Relaxed crystal structures

BaHBr (P4/nmm), relaxed in PBE:
{"group": "P4/nmm", "origin": 2, "cell": {"a": 4.56, "c": 7.454}, "sites": [["Ba", "2c", 0.25, 0.25, 0.1926], ["H", "2a", 0.75, 0.25, 0], ["Br", "2c", 0.25, 0.25, 0.6578]]}

CsRbTe (P4/nmm), relaxed in PBE:
{"group": "P4/nmm", "origin": 2, "cell": {"a": 5.727, "c": 9.54}, "sites": [["Cs", "2c", 0.25, 0.25, 0.3649], ["Rb", "2a", 0.75, 0.25, 0], ["Te", "2c", 0.25, 0.25, 0.7621]]}

CsKTe (P4/nmm), relaxed in PBE:
{"group": "P4/nmm", "origin": 2, "cell": {"a": 5.619, "c": 9.27}, "sites": [["Cs", "2c", 0.25, 0.25, 0.3589], ["K", "2a", 0.75, 0.25, 0], ["Te", "2c", 0.25, 0.25, 0.772]]}

CsRaBi (P4/nmm), relaxed in PBE:
{"group": "P4/nmm", "origin": 2, "cell": {"a": 6.173, "c": 9.354}, "sites": [["Cs", "2c", 0.25, 0.25, 0.3767], ["Ra", "2a", 0.75, 0.25, 0], ["Bi", "2c", 0.25, 0.25, 0.7884]]}

Cs2Te (P4/nmm), relaxed in PBE:
{"group": "P4/nmm", "origin": 2, "cell": {"a": 5.837, "c": 9.824}, "sites": [["Cs", "2c", 0.25, 0.25, 0.3702], ["Cs", "2a", 0.75, 0.25, 0], ["Te", "2c", 0.25, 0.25, 0.7524]]}
